Relaxed surfaces of Al4SiC4 (P63mc)

Miller indices refer to the conventional cell with roughly a = 3.3 Å, c = 21.7 Å. A slab's termination, or an adsorbate's site, needn't be the most stable one. Unless it was free, the lattice is the bulk crystal's, which may come from another functional.

A (10-10) slab (24 Al, 24 C and 6 Si atoms), relaxed in r2SCAN:
54
Lattice="3.276 0 0 0 21.687 0 0 0 21.4857" pbc="T T F"
C 0 10.419 7.01
Al 0 12.393 7.036
Al 0 8.559 7.234
Al 0 17.248 7.245
C 0 15.381 7.311
Al 1.638 0.22 7.727
C 1.638 2.211 7.738
C 1.638 12.889 7.889
C 1.638 18.288 7.945
Al 1.638 10.662 8.008
Si 1.638 14.785 7.957
Si 1.638 3.93 8.147
C 1.638 7.627 8.091
C 0 21.329 8.494
Al 0 1.913 8.734
Al 0 19.348 8.665
C 0 4.617 8.799
Al 0 6.613 8.901
Al 1.638 12.579 9.834
Al 1.638 17.334 9.761
C 1.638 15.354 9.944
Al 1.638 8.527 9.963
C 1.638 10.453 10.006
Al 0 21.659 10.532
C 0 2.091 10.655
Si 0 3.95 10.748
Si 0 14.793 10.738
C 0 18.368 10.654
C 0 7.524 10.831
C 0 12.934 10.831
Al 0 10.816 10.954
C 1.638 4.511 11.542
Al 1.638 19.371 11.523
C 1.638 21.297 11.48
Al 1.638 1.735 11.652
Al 1.638 6.491 11.724
Al 0 17.457 12.585
C 0 15.46 12.687
Al 0 8.504 12.821
Al 0 12.756 12.752
C 0 10.485 12.991
Si 1.638 14.773 13.338
C 1.638 18.471 13.395
Si 1.638 3.941 13.529
C 1.638 7.444 13.541
Al 1.638 21.505 13.477
C 1.638 2.046 13.597
C 1.638 13.054 13.748
Al 1.638 11.064 13.759
C 0 4.538 14.174
Al 0 6.405 14.241
Al 0 19.402 14.251
Al 0 1.549 14.45
C 0 21.262 14.475

A (10-10) slab with O added as an adsorbate (48 Al, 48 C, 1 O and 12 Si atoms), relaxed in r2SCAN with the first 62 atoms held:
109
Lattice="6.5521 0 0 0 21.687 0 0 0 21.4857" pbc="T T F"
C 0 10.419 5.76
C 3.276 10.419 5.76
Al 0 12.393 5.786
Al 3.276 12.393 5.786
Al 0 8.559 5.984
Al 3.276 8.559 5.984
Al 0 17.248 5.995
Al 3.276 17.248 5.995
C 0 15.381 6.061
C 3.276 15.381 6.061
Al 1.638 0.22 6.477
Al 4.914 0.22 6.477
C 1.638 2.211 6.488
C 4.914 2.211 6.488
C 1.638 12.889 6.639
C 4.914 12.889 6.639
Si 1.638 14.785 6.707
Si 4.914 14.785 6.707
C 1.638 18.288 6.695
C 4.914 18.288 6.695
C 1.638 7.627 6.841
C 4.914 7.627 6.841
Al 1.638 10.662 6.758
Al 4.914 10.662 6.758
Si 1.638 3.93 6.897
Si 4.914 3.93 6.897
C 0 21.329 7.244
C 3.276 21.329 7.244
Al 0 19.348 7.415
Al 3.276 19.348 7.415
Al 0 1.913 7.484
Al 3.276 1.913 7.484
C 0 4.617 7.549
C 3.276 4.617 7.549
Al 0 6.613 7.651
Al 3.276 6.613 7.651
Al 1.638 17.334 8.511
Al 4.914 17.334 8.511
Al 1.638 12.579 8.584
Al 4.914 12.579 8.584
Al 1.638 8.527 8.713
Al 4.914 8.527 8.713
C 1.638 15.354 8.694
C 4.914 15.354 8.694
C 1.638 10.453 8.756
C 4.914 10.453 8.756
Al 0 21.659 9.282
Al 3.276 21.659 9.282
C 0 2.091 9.405
C 3.276 2.091 9.405
C 0 18.368 9.404
C 3.276 18.368 9.404
Si 0 3.95 9.498
Si 3.276 3.95 9.498
Si 0 14.793 9.488
Si 3.276 14.793 9.488
C 0 7.524 9.581
C 3.276 7.524 9.581
C 0 12.934 9.581
C 3.276 12.934 9.581
Al 0 10.816 9.704
Al 3.276 10.816 9.704
C 1.631 21.304 10.248
C 4.921 21.304 10.248
C 1.634 4.521 10.305
C 4.918 4.521 10.305
Al 1.635 19.378 10.288
Al 4.917 19.378 10.288
Al 1.638 1.718 10.377
Al 4.914 1.718 10.377
Al 1.637 6.496 10.45
Al 4.915 6.496 10.45
Al 0 17.477 11.347
C 0 15.466 11.442
C 3.276 15.462 11.442
Al 3.276 17.47 11.353
Al 0 12.772 11.499
Al 3.276 12.781 11.498
Al 0 8.462 11.625
Al 3.276 8.466 11.59
C 0 10.448 11.751
C 3.276 10.441 11.751
Si 1.637 14.781 12.099
Si 4.915 14.781 12.1
Si 1.68 3.904 12.218
Si 4.872 3.904 12.218
C 1.634 18.493 12.158
C 4.918 18.494 12.158
C 1.637 2.03 12.296
C 4.914 2.03 12.296
C 1.623 7.351 12.309
C 4.929 7.351 12.309
Al 1.608 21.619 12.253
Al 4.942 21.619 12.253
Al 1.639 11.061 12.5
Al 4.913 11.061 12.5
C 1.638 13.049 12.492
C 4.914 13.049 12.492
C 0 4.339 13.038
C 3.276 4.474 12.956
Al 0 6.261 13
Al 3.276 6.342 12.993
Al 3.275 19.459 12.995
Al 0 19.367 13.111
Al 3.275 1.613 13.216
C 3.275 21.321 13.238
Al -0.001 2.154 13.338
C 6.55 21.257 13.386
O 0.002 0.62 14.337

A (10-10) slab with O added as an adsorbate (48 Al, 48 C, 1 O and 12 Si atoms, net moment 2 μB), relaxed in r2SCAN with the first 62 atoms held:
109
Lattice="6.5521 0 0 0 21.687 0 0 0 21.4857" pbc="T T F"
C 0 10.419 5.76
C 3.276 10.419 5.76
Al 0 12.393 5.786
Al 3.276 12.393 5.786
Al 0 8.559 5.984
Al 3.276 8.559 5.984
Al 0 17.248 5.995
Al 3.276 17.248 5.995
C 0 15.381 6.061
C 3.276 15.381 6.061
Al 1.638 0.22 6.477
Al 4.914 0.22 6.477
C 1.638 2.211 6.488
C 4.914 2.211 6.488
C 1.638 12.889 6.639
C 4.914 12.889 6.639
Si 1.638 14.785 6.707
Si 4.914 14.785 6.707
C 1.638 18.288 6.695
C 4.914 18.288 6.695
C 1.638 7.627 6.841
C 4.914 7.627 6.841
Al 1.638 10.662 6.758
Al 4.914 10.662 6.758
Si 1.638 3.93 6.897
Si 4.914 3.93 6.897
C 0 21.329 7.244
C 3.276 21.329 7.244
Al 0 19.348 7.415
Al 3.276 19.348 7.415
Al 0 1.913 7.484
Al 3.276 1.913 7.484
C 0 4.617 7.549
C 3.276 4.617 7.549
Al 0 6.613 7.651
Al 3.276 6.613 7.651
Al 1.638 17.334 8.511
Al 4.914 17.334 8.511
Al 1.638 12.579 8.584
Al 4.914 12.579 8.584
Al 1.638 8.527 8.713
Al 4.914 8.527 8.713
C 1.638 15.354 8.694
C 4.914 15.354 8.694
C 1.638 10.453 8.756
C 4.914 10.453 8.756
Al 0 21.659 9.282
Al 3.276 21.659 9.282
C 0 2.091 9.405
C 3.276 2.091 9.405
C 0 18.368 9.404
C 3.276 18.368 9.404
Si 0 3.95 9.498
Si 3.276 3.95 9.498
Si 0 14.793 9.488
Si 3.276 14.793 9.488
C 0 7.524 9.581
C 3.276 7.524 9.581
C 0 12.934 9.581
C 3.276 12.934 9.581
Al 0 10.816 9.704
Al 3.276 10.816 9.704
Al 1.668 19.328 10.248
Al 4.937 19.309 10.205
C 1.638 21.28 10.199
C 1.626 4.53 10.293
C 4.917 4.552 10.285
C 4.905 21.252 10.297
Al 1.637 1.704 10.427
Al 4.901 1.636 10.495
Al 1.643 6.51 10.481
Al 4.905 6.52 10.473
Al 0.021 17.508 11.332
C 0.002 15.486 11.428
Al 6.548 8.569 11.536
Al 0.002 12.809 11.498
Al 3.279 12.799 11.5
C 3.285 15.53 11.461
Al 3.309 17.6 11.536
Al 3.272 8.564 11.552
C 0 10.522 11.74
C 3.277 10.519 11.744
Si 1.648 14.824 12.089
Si 4.913 14.818 12.089
C 1.618 18.507 12.081
C 4.992 18.543 12.136
Al 1.608 21.255 12.146
Si 1.663 3.945 12.233
Si 4.832 3.998 12.224
C 1.62 7.514 12.284
C 4.914 7.503 12.288
Al 4.689 20.677 12.328
C 1.6 2.067 12.386
C 4.837 2.178 12.388
Al 1.637 11.115 12.505
Al 4.917 11.114 12.506
C 1.641 13.095 12.492
C 4.916 13.091 12.496
C 6.534 4.655 12.786
C 3.238 4.661 12.86
Al 6.439 1.402 12.976
Al 3.255 6.499 12.984
Al 6.547 6.547 13
Al 3.264 1.37 13.13
C 6.447 21.145 13.051
Al 0.005 19.141 13.307
C 3.129 21.134 13.339
Al 2.414 19.395 13.754
O 1.026 19.01 14.725

A (10-10) slab with O added as an adsorbate (48 Al, 48 C, 1 O and 12 Si atoms, net moment 2 μB), relaxed in r2SCAN with the first 62 atoms held:
109
Lattice="6.5521 0 0 0 21.687 0 0 0 21.4857" pbc="T T F"
C 0 10.419 5.76
C 3.276 10.419 5.76
Al 0 12.393 5.786
Al 3.276 12.393 5.786
Al 0 8.559 5.984
Al 3.276 8.559 5.984
Al 0 17.248 5.995
Al 3.276 17.248 5.995
C 0 15.381 6.061
C 3.276 15.381 6.061
Al 1.638 0.22 6.477
Al 4.914 0.22 6.477
C 1.638 2.211 6.488
C 4.914 2.211 6.488
C 1.638 12.889 6.639
C 4.914 12.889 6.639
Si 1.638 14.785 6.707
Si 4.914 14.785 6.707
C 1.638 18.288 6.695
C 4.914 18.288 6.695
C 1.638 7.627 6.841
C 4.914 7.627 6.841
Al 1.638 10.662 6.758
Al 4.914 10.662 6.758
Si 1.638 3.93 6.897
Si 4.914 3.93 6.897
C 0 21.329 7.244
C 3.276 21.329 7.244
Al 0 19.348 7.415
Al 3.276 19.348 7.415
Al 0 1.913 7.484
Al 3.276 1.913 7.484
C 0 4.617 7.549
C 3.276 4.617 7.549
Al 0 6.613 7.651
Al 3.276 6.613 7.651
Al 1.638 17.334 8.511
Al 4.914 17.334 8.511
Al 1.638 12.579 8.584
Al 4.914 12.579 8.584
Al 1.638 8.527 8.713
Al 4.914 8.527 8.713
C 1.638 15.354 8.694
C 4.914 15.354 8.694
C 1.638 10.453 8.756
C 4.914 10.453 8.756
Al 0 21.659 9.282
Al 3.276 21.659 9.282
C 0 2.091 9.405
C 3.276 2.091 9.405
C 0 18.368 9.404
C 3.276 18.368 9.404
Si 0 3.95 9.498
Si 3.276 3.95 9.498
Si 0 14.793 9.488
Si 3.276 14.793 9.488
C 0 7.524 9.581
C 3.276 7.524 9.581
C 0 12.934 9.581
C 3.276 12.934 9.581
Al 0 10.816 9.704
Al 3.276 10.816 9.704
Al 4.916 19.346 10.246
C 1.637 21.274 10.224
C 4.915 21.291 10.213
C 1.645 4.522 10.299
C 4.907 4.526 10.296
Al 1.636 19.32 10.288
Al 1.641 1.696 10.426
Al 4.911 1.689 10.432
Al 1.637 6.516 10.469
Al 4.915 6.517 10.468
C 3.282 15.402 11.345
C 6.551 15.394 11.347
Al 3.315 17.368 11.392
Al 6.512 17.363 11.4
Al 3.34 12.952 11.514
Al 6.482 13.001 11.513
Al 6.55 8.547 11.598
Al 3.278 8.566 11.58
C 3.284 10.486 11.715
C 6.542 10.462 11.716
Si 1.644 14.822 12.03
C 4.915 18.539 12.109
Si 1.588 3.923 12.234
Si 4.963 3.934 12.231
C 1.636 18.433 12.164
Al 1.633 21.348 12.214
Al 4.917 21.271 12.201
C 1.645 7.436 12.296
C 4.907 7.433 12.297
C 1.641 2.048 12.384
C 4.91 2.071 12.38
Al 1.629 11.152 12.384
C 1.636 13.107 12.435
Al 4.922 11.158 12.479
Si 4.904 14.934 12.509
C 4.911 13.08 12.577
C 3.274 4.594 12.809
C 0.002 4.565 12.902
Al 0.002 6.423 12.969
Al 3.274 6.496 12.997
Al 3.267 19.298 13.049
Al 3.288 1.412 13.144
Al 0.008 19.304 13.052
Al 6.54 1.439 13.168
C 3.275 21.174 13.206
C 6.551 21.184 13.217
O 4.911 15.959 13.684

A (10-10) slab with O added as an adsorbate (48 Al, 48 C, 1 O and 12 Si atoms), relaxed in r2SCAN with the first 62 atoms held:
109
Lattice="6.5521 0 0 0 21.687 0 0 0 21.4857" pbc="T T F"
C 0 10.419 5.76
C 3.276 10.419 5.76
Al 0 12.393 5.786
Al 3.276 12.393 5.786
Al 0 8.559 5.984
Al 3.276 8.559 5.984
Al 0 17.248 5.995
Al 3.276 17.248 5.995
C 0 15.381 6.061
C 3.276 15.381 6.061
Al 1.638 0.22 6.477
Al 4.914 0.22 6.477
C 1.638 2.211 6.488
C 4.914 2.211 6.488
C 1.638 12.889 6.639
C 4.914 12.889 6.639
Si 1.638 14.785 6.707
Si 4.914 14.785 6.707
C 1.638 18.288 6.695
C 4.914 18.288 6.695
C 1.638 7.627 6.841
C 4.914 7.627 6.841
Al 1.638 10.662 6.758
Al 4.914 10.662 6.758
Si 1.638 3.93 6.897
Si 4.914 3.93 6.897
C 0 21.329 7.244
C 3.276 21.329 7.244
Al 0 19.348 7.415
Al 3.276 19.348 7.415
Al 0 1.913 7.484
Al 3.276 1.913 7.484
C 0 4.617 7.549
C 3.276 4.617 7.549
Al 0 6.613 7.651
Al 3.276 6.613 7.651
Al 1.638 17.334 8.511
Al 4.914 17.334 8.511
Al 1.638 12.579 8.584
Al 4.914 12.579 8.584
Al 1.638 8.527 8.713
Al 4.914 8.527 8.713
C 1.638 15.354 8.694
C 4.914 15.354 8.694
C 1.638 10.453 8.756
C 4.914 10.453 8.756
Al 0 21.659 9.282
Al 3.276 21.659 9.282
C 0 2.091 9.405
C 3.276 2.091 9.405
C 0 18.368 9.404
C 3.276 18.368 9.404
Si 0 3.95 9.498
Si 3.276 3.95 9.498
Si 0 14.793 9.488
Si 3.276 14.793 9.488
C 0 7.524 9.581
C 3.276 7.524 9.581
C 0 12.934 9.581
C 3.276 12.934 9.581
Al 0 10.816 9.704
Al 3.276 10.816 9.704
C 1.638 21.298 10.23
C 4.914 21.297 10.231
C 1.638 4.496 10.283
C 4.914 4.511 10.282
Al 1.638 19.372 10.273
Al 4.914 19.371 10.273
Al 1.638 1.737 10.402
Al 4.914 1.733 10.403
Al 1.638 6.456 10.478
Al 4.913 6.477 10.512
Al 0.001 17.46 11.333
Al 3.275 17.459 11.333
C 0.001 15.466 11.434
C 3.275 15.465 11.434
Al 3.331 8.527 11.533
Al 6.497 8.527 11.534
Al 3.281 12.76 11.502
Al 6.547 12.759 11.501
C 3.29 10.505 11.737
C 6.538 10.506 11.738
Si 1.638 14.774 12.085
Si 4.914 14.785 12.088
C 1.638 18.473 12.146
C 4.914 18.472 12.146
Si 4.913 3.951 12.25
C 1.639 7.58 12.166
Al 1.637 21.508 12.228
Al 4.914 21.504 12.228
C 1.637 2.046 12.348
C 4.913 2.054 12.348
Si 1.637 3.942 12.269
C 4.913 7.445 12.349
Al 1.638 11.061 12.493
Al 4.914 11.088 12.526
C 1.637 13.055 12.492
C 4.914 13.071 12.509
C 3.275 4.552 12.89
C 6.549 4.551 12.89
Al 0 19.405 13.002
Al 3.275 19.404 13.002
Al 0.003 6.404 13.12
Al 3.269 6.405 13.119
Al 3.276 1.551 13.2
Al 6.55 1.552 13.2
C 3.276 21.264 13.226
C 6.551 21.264 13.227
O 1.635 7.144 13.666

A (10-10) slab with O added as an adsorbate (48 Al, 48 C, 1 O and 12 Si atoms), relaxed in r2SCAN with the first 62 atoms held:
109
Lattice="6.5521 0 0 0 21.687 0 0 0 21.4857" pbc="T T F"
C 0 10.419 5.76
C 3.276 10.419 5.76
Al 0 12.393 5.786
Al 3.276 12.393 5.786
Al 0 8.559 5.984
Al 3.276 8.559 5.984
Al 0 17.248 5.995
Al 3.276 17.248 5.995
C 0 15.381 6.061
C 3.276 15.381 6.061
Al 1.638 0.22 6.477
Al 4.914 0.22 6.477
C 1.638 2.211 6.488
C 4.914 2.211 6.488
C 1.638 12.889 6.639
C 4.914 12.889 6.639
Si 1.638 14.785 6.707
Si 4.914 14.785 6.707
C 1.638 18.288 6.695
C 4.914 18.288 6.695
C 1.638 7.627 6.841
C 4.914 7.627 6.841
Al 1.638 10.662 6.758
Al 4.914 10.662 6.758
Si 1.638 3.93 6.897
Si 4.914 3.93 6.897
C 0 21.329 7.244
C 3.276 21.329 7.244
Al 0 19.348 7.415
Al 3.276 19.348 7.415
Al 0 1.913 7.484
Al 3.276 1.913 7.484
C 0 4.617 7.549
C 3.276 4.617 7.549
Al 0 6.613 7.651
Al 3.276 6.613 7.651
Al 1.638 17.334 8.511
Al 4.914 17.334 8.511
Al 1.638 12.579 8.584
Al 4.914 12.579 8.584
Al 1.638 8.527 8.713
Al 4.914 8.527 8.713
C 1.638 15.354 8.694
C 4.914 15.354 8.694
C 1.638 10.453 8.756
C 4.914 10.453 8.756
Al 0 21.659 9.282
Al 3.276 21.659 9.282
C 0 2.091 9.405
C 3.276 2.091 9.405
C 0 18.368 9.404
C 3.276 18.368 9.404
Si 0 3.95 9.498
Si 3.276 3.95 9.498
Si 0 14.793 9.488
Si 3.276 14.793 9.488
C 0 7.524 9.581
C 3.276 7.524 9.581
C 0 12.934 9.581
C 3.276 12.934 9.581
Al 0 10.816 9.704
Al 3.276 10.816 9.704
C 1.638 21.293 10.23
C 4.914 21.297 10.23
C 1.638 4.51 10.293
C 4.914 4.508 10.292
Al 1.638 19.367 10.274
Al 4.914 19.372 10.271
Al 1.638 1.735 10.404
Al 4.914 1.735 10.405
Al 1.639 6.488 10.476
Al 4.915 6.486 10.474
Al 3.285 17.454 11.324
Al 6.544 17.455 11.324
C 3.283 15.451 11.414
C 6.544 15.452 11.414
Al 3.289 12.789 11.501
Al 6.537 12.788 11.502
Al 3.282 8.495 11.56
Al 6.547 8.495 11.561
C 3.281 10.475 11.734
C 6.547 10.476 11.734
Si 4.914 14.79 12.111
Si 1.637 14.891 12.133
C 1.638 18.453 12.145
C 4.914 18.467 12.142
Al 1.638 21.499 12.226
Al 4.914 21.496 12.226
Si 1.638 3.939 12.283
Si 4.914 3.939 12.283
C 1.639 7.446 12.291
C 4.915 7.44 12.29
C 1.638 2.042 12.351
C 4.914 2.043 12.351
Al 1.639 11.006 12.495
Al 4.914 11.07 12.507
C 1.637 13.031 12.539
C 4.914 13.063 12.517
C 0 4.539 12.925
C 3.276 4.539 12.925
Al 0.002 6.405 12.993
Al 3.277 6.405 12.993
Al 0.001 19.392 13.004
Al 3.275 19.391 13.004
Al 0 1.54 13.202
Al 3.276 1.54 13.202
C 0 21.252 13.224
C 3.276 21.252 13.224
O 1.64 14.135 13.603

A (10-10) slab with S added as an adsorbate (48 Al, 48 C, 1 S and 12 Si atoms), relaxed in r2SCAN with the first 62 atoms held:
109
Lattice="6.5521 0 0 0 21.687 0 0 0 21.4857" pbc="T T F"
C 0 10.419 5.76
C 3.276 10.419 5.76
Al 0 12.393 5.786
Al 3.276 12.393 5.786
Al 0 8.559 5.984
Al 3.276 8.559 5.984
Al 0 17.248 5.995
Al 3.276 17.248 5.995
C 0 15.381 6.061
C 3.276 15.381 6.061
Al 1.638 0.22 6.477
Al 4.914 0.22 6.477
C 1.638 2.211 6.488
C 4.914 2.211 6.488
C 1.638 12.889 6.639
C 4.914 12.889 6.639
Si 1.638 14.785 6.707
Si 4.914 14.785 6.707
C 1.638 18.288 6.695
C 4.914 18.288 6.695
C 1.638 7.627 6.841
C 4.914 7.627 6.841
Al 1.638 10.662 6.758
Al 4.914 10.662 6.758
Si 1.638 3.93 6.897
Si 4.914 3.93 6.897
C 0 21.329 7.244
C 3.276 21.329 7.244
Al 0 19.348 7.415
Al 3.276 19.348 7.415
Al 0 1.913 7.484
Al 3.276 1.913 7.484
C 0 4.617 7.549
C 3.276 4.617 7.549
Al 0 6.613 7.651
Al 3.276 6.613 7.651
Al 1.638 17.334 8.511
Al 4.914 17.334 8.511
Al 1.638 12.579 8.584
Al 4.914 12.579 8.584
Al 1.638 8.527 8.713
Al 4.914 8.527 8.713
C 1.638 15.354 8.694
C 4.914 15.354 8.694
C 1.638 10.453 8.756
C 4.914 10.453 8.756
Al 0 21.659 9.282
Al 3.276 21.659 9.282
C 0 2.091 9.405
C 3.276 2.091 9.405
C 0 18.368 9.404
C 3.276 18.368 9.404
Si 0 3.95 9.498
Si 3.276 3.95 9.498
Si 0 14.793 9.488
Si 3.276 14.793 9.488
C 0 7.524 9.581
C 3.276 7.524 9.581
C 0 12.934 9.581
C 3.276 12.934 9.581
Al 0 10.816 9.704
Al 3.276 10.816 9.704
C 1.635 4.53 10.288
C 4.917 4.531 10.288
Al 1.638 19.38 10.294
Al 4.914 19.381 10.295
C 1.626 21.308 10.262
C 4.926 21.308 10.262
Al 1.637 1.71 10.392
Al 4.915 1.71 10.393
Al 1.64 6.502 10.453
Al 4.912 6.502 10.453
Al 0 17.447 11.306
Al 3.276 17.454 11.344
C 0 15.448 11.433
C 3.276 15.449 11.436
Al 0 12.769 11.5
Al 3.276 12.777 11.499
Al 0 8.479 11.613
Al 3.276 8.481 11.582
C 0 10.461 11.748
C 3.276 10.454 11.749
Si 1.638 14.773 12.092
Si 4.914 14.772 12.092
C 1.637 18.448 12.14
C 4.914 18.449 12.141
Si 1.687 3.926 12.2
Si 4.865 3.926 12.201
C 1.632 2.055 12.308
C 4.919 2.055 12.309
C 1.623 7.38 12.302
C 4.93 7.38 12.303
Al 1.577 21.635 12.305
Al 4.972 21.635 12.307
Al 1.639 11.063 12.504
Al 4.913 11.062 12.504
C 1.638 13.048 12.497
C 4.914 13.048 12.497
C 3.276 4.521 12.921
C 0 4.389 13.006
Al 0 6.298 12.994
Al 3.276 6.378 12.994
Al 0 19.3 13.037
Al 3.275 19.461 12.971
Al 3.275 1.602 13.228
C 3.274 21.316 13.207
Al 0 2.296 13.381
C 6.551 21.149 13.37
S 0.002 0.545 14.839

A (10-10) slab with S added as an adsorbate (48 Al, 48 C, 1 S and 12 Si atoms, net moment 1.9 μB), relaxed in r2SCAN with the first 62 atoms held:
109
Lattice="6.5521 0 0 0 21.687 0 0 0 21.4857" pbc="T T F"
C 0 10.419 5.76
C 3.276 10.419 5.76
Al 0 12.393 5.786
Al 3.276 12.393 5.786
Al 0 8.559 5.984
Al 3.276 8.559 5.984
Al 0 17.248 5.995
Al 3.276 17.248 5.995
C 0 15.381 6.061
C 3.276 15.381 6.061
Al 1.638 0.22 6.477
Al 4.914 0.22 6.477
C 1.638 2.211 6.488
C 4.914 2.211 6.488
C 1.638 12.889 6.639
C 4.914 12.889 6.639
Si 1.638 14.785 6.707
Si 4.914 14.785 6.707
C 1.638 18.288 6.695
C 4.914 18.288 6.695
C 1.638 7.627 6.841
C 4.914 7.627 6.841
Al 1.638 10.662 6.758
Al 4.914 10.662 6.758
Si 1.638 3.93 6.897
Si 4.914 3.93 6.897
C 0 21.329 7.244
C 3.276 21.329 7.244
Al 0 19.348 7.415
Al 3.276 19.348 7.415
Al 0 1.913 7.484
Al 3.276 1.913 7.484
C 0 4.617 7.549
C 3.276 4.617 7.549
Al 0 6.613 7.651
Al 3.276 6.613 7.651
Al 1.638 17.334 8.511
Al 4.914 17.334 8.511
Al 1.638 12.579 8.584
Al 4.914 12.579 8.584
Al 1.638 8.527 8.713
Al 4.914 8.527 8.713
C 1.638 15.354 8.694
C 4.914 15.354 8.694
C 1.638 10.453 8.756
C 4.914 10.453 8.756
Al 0 21.659 9.282
Al 3.276 21.659 9.282
C 0 2.091 9.405
C 3.276 2.091 9.405
C 0 18.368 9.404
C 3.276 18.368 9.404
Si 0 3.95 9.498
Si 3.276 3.95 9.498
Si 0 14.793 9.488
Si 3.276 14.793 9.488
C 0 7.524 9.581
C 3.276 7.524 9.581
C 0 12.934 9.581
C 3.276 12.934 9.581
Al 0 10.816 9.704
Al 3.276 10.816 9.704
C 1.637 21.294 10.227
C 4.915 21.294 10.227
C 1.644 4.541 10.304
C 4.909 4.54 10.304
Al 1.638 19.362 10.269
Al 4.915 19.362 10.269
Al 1.641 1.721 10.412
Al 4.911 1.721 10.412
Al 1.579 6.597 10.498
Al 4.973 6.597 10.498
Al 0 17.438 11.332
Al 3.276 17.435 11.327
C 0 15.475 11.378
C 3.276 15.472 11.378
Al 0 12.66 11.508
C 0.001 10.627 11.596
Al 3.276 12.612 11.584
Al 3.276 8.609 11.659
C 3.276 10.556 11.898
Si 1.638 14.756 12.047
Si 4.914 14.755 12.047
C 1.636 18.478 12.142
C 4.916 18.478 12.142
Si 1.595 3.944 12.21
Si 4.957 3.944 12.21
Al 1.633 21.435 12.218
Al 4.92 21.435 12.218
Al 0 8.839 12.349
C 1.647 2.058 12.369
C 4.905 2.057 12.369
C 1.638 7.474 12.39
C 4.914 7.475 12.39
C 1.629 13.087 12.532
C 4.923 13.086 12.532
C 3.276 4.612 12.801
Al 1.512 11.067 12.828
Al 5.04 11.067 12.827
C 0 4.53 12.91
Al 0 6.395 12.947
Al 0 19.374 13.011
Al 3.276 19.362 13.005
Al 3.276 6.521 13.07
Al 0 1.521 13.195
Al 3.276 1.467 13.173
C 0 21.242 13.225
C 3.276 21.221 13.212
S 6.551 10.123 14.448

A (10-10) slab with S added as an adsorbate (48 Al, 48 C, 1 S and 12 Si atoms), relaxed in r2SCAN with the first 62 atoms held:
109
Lattice="6.5521 0 0 0 21.687 0 0 0 21.4857" pbc="T T F"
C 0 10.419 5.76
C 3.276 10.419 5.76
Al 0 12.393 5.786
Al 3.276 12.393 5.786
Al 0 8.559 5.984
Al 3.276 8.559 5.984
Al 0 17.248 5.995
Al 3.276 17.248 5.995
C 0 15.381 6.061
C 3.276 15.381 6.061
Al 1.638 0.22 6.477
Al 4.914 0.22 6.477
C 1.638 2.211 6.488
C 4.914 2.211 6.488
C 1.638 12.889 6.639
C 4.914 12.889 6.639
Si 1.638 14.785 6.707
Si 4.914 14.785 6.707
C 1.638 18.288 6.695
C 4.914 18.288 6.695
C 1.638 7.627 6.841
C 4.914 7.627 6.841
Al 1.638 10.662 6.758
Al 4.914 10.662 6.758
Si 1.638 3.93 6.897
Si 4.914 3.93 6.897
C 0 21.329 7.244
C 3.276 21.329 7.244
Al 0 19.348 7.415
Al 3.276 19.348 7.415
Al 0 1.913 7.484
Al 3.276 1.913 7.484
C 0 4.617 7.549
C 3.276 4.617 7.549
Al 0 6.613 7.651
Al 3.276 6.613 7.651
Al 1.638 17.334 8.511
Al 4.914 17.334 8.511
Al 1.638 12.579 8.584
Al 4.914 12.579 8.584
Al 1.638 8.527 8.713
Al 4.914 8.527 8.713
C 1.638 15.354 8.694
C 4.914 15.354 8.694
C 1.638 10.453 8.756
C 4.914 10.453 8.756
Al 0 21.659 9.282
Al 3.276 21.659 9.282
C 0 2.091 9.405
C 3.276 2.091 9.405
C 0 18.368 9.404
C 3.276 18.368 9.404
Si 0 3.95 9.498
Si 3.276 3.95 9.498
Si 0 14.793 9.488
Si 3.276 14.793 9.488
C 0 7.524 9.581
C 3.276 7.524 9.581
C 0 12.934 9.581
C 3.276 12.934 9.581
Al 0 10.816 9.704
Al 3.276 10.816 9.704
C 1.638 21.299 10.232
C 4.914 21.298 10.231
C 1.638 4.511 10.289
C 4.914 4.509 10.276
Al 1.638 19.372 10.274
Al 4.914 19.371 10.274
Al 1.638 1.736 10.405
Al 4.914 1.734 10.402
Al 1.64 6.472 10.501
Al 4.914 6.473 10.489
Al 0.001 17.457 11.336
Al 3.275 17.457 11.336
C 0.001 15.462 11.435
C 3.274 15.462 11.435
Al 3.323 8.53 11.507
Al 6.499 8.533 11.507
Al 3.275 12.748 11.503
Al 6.551 12.747 11.504
C 3.284 10.501 11.734
C 6.541 10.503 11.735
Si 1.637 14.766 12.089
Si 4.913 14.775 12.085
C 1.638 18.475 12.147
C 4.914 18.473 12.147
Si 4.914 3.953 12.249
C 1.634 7.614 12.198
Al 1.638 21.505 12.228
Al 4.914 21.505 12.227
C 1.638 2.06 12.35
C 4.914 2.059 12.347
Si 1.638 3.958 12.273
C 4.913 7.46 12.295
Al 1.637 11.046 12.522
Al 4.912 11.077 12.527
C 1.637 13.048 12.501
C 4.913 13.061 12.503
C 3.281 4.565 12.888
C 6.548 4.567 12.888
Al -0.001 19.406 13.002
Al 3.276 19.406 13.002
Al 3.365 6.418 13.123
Al 6.475 6.423 13.112
Al 0 1.554 13.2
Al 3.276 1.554 13.199
C 0 21.267 13.225
C 3.276 21.267 13.225
S 1.646 7.674 14.099
